Relaxed structures: P4/mmm TiAlN2(001) [rock salt (100)] on Pm-3n Nb3Sn(100)

13 cells of TiAlN2(001) on 4 of Nb3Sn(100), with [2-30] along [010]; the film is strained by +0.4% and +0.4% in the plane and +0.0% along its normal. The learned potential PET-MAD placed the film on the substrate, for up to three pairs of terminations. DFT then relaxed up to 6 Å on each side of the interface, with the rest of the substrate held and the rest of the film rigid, and the same atoms of each slab alone.

The strained slab of P4/mmm TiAlN2(001) [rock salt (100)] alone (39 Al, 78 N and 39 Ti atoms), relaxed in r2SCAN+rVV10:
156
Lattice="10.5823 0 0 0 10.5823 0 0 0 24" pbc="T T F"
N 3.501 0.403 6.76
N 7.572 1.217 6.76
N 1.059 2.031 6.76
N 5.13 2.845 6.76
N 9.2 3.659 6.76
N 2.687 4.473 6.76
N 6.758 5.287 6.76
N 0.245 6.101 6.76
N 4.316 6.915 6.76
N 8.386 7.729 6.76
N 1.873 8.543 6.76
N 5.944 9.357 6.76
N 10.014 10.172 6.76
Al 5.537 0.81 6.874
Al 9.607 1.624 6.874
Al 3.095 2.438 6.874
Al 7.165 3.252 6.874
Al 0.653 4.066 6.874
Al 4.723 4.88 6.874
Al 8.793 5.694 6.874
Al 2.281 6.508 6.874
Al 6.351 7.322 6.874
Al 10.421 8.136 6.874
Al 3.909 8.95 6.874
Al 7.979 9.764 6.874
Al 1.467 10.579 6.874
Ti 3.502 0.403 8.91
N 5.537 0.81 8.914
Ti 7.572 1.217 8.91
N 9.607 1.624 8.914
Ti 1.06 2.031 8.91
N 3.095 2.438 8.914
Ti 5.13 2.845 8.91
N 7.165 3.252 8.914
Ti 9.2 3.659 8.91
N 0.653 4.066 8.914
Ti 2.688 4.473 8.91
N 4.723 4.88 8.914
Ti 6.758 5.287 8.91
N 8.793 5.694 8.914
Ti 0.246 6.101 8.91
N 2.281 6.508 8.914
Ti 4.316 6.915 8.91
N 6.351 7.322 8.914
Ti 8.386 7.729 8.91
N 10.421 8.136 8.914
Ti 1.874 8.543 8.91
N 3.909 8.95 8.914
Ti 5.944 9.357 8.91
N 7.979 9.764 8.914
Ti 10.014 10.171 8.91
N 1.467 10.578 8.914
N 3.502 0.403 11.006
Al 5.537 0.81 10.999
N 7.572 1.217 11.006
Al 9.607 1.624 10.999
N 1.06 2.031 11.006
Al 3.095 2.438 10.999
N 5.13 2.845 11.006
Al 7.165 3.252 10.999
N 9.2 3.659 11.006
Al 0.653 4.066 10.999
N 2.688 4.473 11.006
Al 4.723 4.88 10.999
N 6.758 5.287 11.006
Al 8.793 5.694 10.999
N 0.246 6.101 11.006
Al 2.281 6.508 10.999
N 4.316 6.915 11.006
Al 6.351 7.322 10.999
N 8.386 7.729 11.006
Al 10.421 8.136 10.999
N 1.874 8.543 11.006
Al 3.909 8.95 10.999
N 5.944 9.357 11.006
Al 7.979 9.764 10.999
N 10.014 10.171 11.006
Al 1.467 10.578 10.999
Ti 3.502 0.403 13.091
N 5.537 0.81 13.091
Ti 7.572 1.217 13.091
N 9.607 1.624 13.091
Ti 1.06 2.031 13.091
N 3.095 2.438 13.091
Ti 5.13 2.845 13.091
N 7.165 3.252 13.091
Ti 9.2 3.659 13.091
N 0.653 4.066 13.091
Ti 2.688 4.473 13.091
N 4.723 4.88 13.091
Ti 6.758 5.287 13.091
N 8.793 5.694 13.091
Ti 0.246 6.101 13.091
N 2.281 6.508 13.091
Ti 4.316 6.915 13.091
N 6.351 7.322 13.091
Ti 8.386 7.729 13.091
N 10.421 8.136 13.091
Ti 1.874 8.543 13.091
N 3.909 8.95 13.091
Ti 5.944 9.357 13.091
N 7.979 9.764 13.091
Ti 10.014 10.171 13.091
N 1.467 10.578 13.091
N 3.501 0.403 15.164
Al 5.538 0.81 15.164
N 7.572 1.217 15.164
Al 9.608 1.624 15.164
N 1.059 2.031 15.164
Al 3.096 2.438 15.164
N 5.13 2.845 15.164
Al 7.166 3.252 15.164
N 9.2 3.659 15.164
Al 0.654 4.066 15.164
N 2.687 4.473 15.164
Al 4.724 4.88 15.164
N 6.758 5.287 15.164
Al 8.794 5.694 15.164
N 0.245 6.101 15.164
Al 2.282 6.508 15.164
N 4.316 6.915 15.164
Al 6.352 7.322 15.164
N 8.386 7.729 15.164
Al 10.422 8.136 15.164
N 1.873 8.543 15.164
Al 3.91 8.95 15.164
N 5.943 9.357 15.164
Al 7.98 9.764 15.164
N 10.014 10.171 15.164
Al 1.468 10.578 15.164
Ti 3.498 0.401 17.166
N 5.533 0.809 17.212
Ti 7.568 1.215 17.166
N 9.603 1.623 17.212
Ti 1.056 2.029 17.166
N 3.091 2.437 17.212
Ti 5.126 2.843 17.166
N 7.161 3.251 17.212
Ti 9.196 3.657 17.166
N 0.649 4.065 17.212
Ti 2.684 4.471 17.166
N 4.719 4.879 17.212
Ti 6.754 5.285 17.166
N 8.789 5.693 17.212
Ti 0.242 6.099 17.166
N 2.277 6.507 17.212
Ti 4.312 6.913 17.166
N 6.347 7.321 17.212
Ti 8.382 7.728 17.166
N 10.417 8.135 17.212
Ti 1.87 8.541 17.166
N 3.905 8.949 17.212
Ti 5.94 9.355 17.166
N 7.975 9.763 17.212
Ti 10.01 10.169 17.166
N 1.463 10.577 17.212
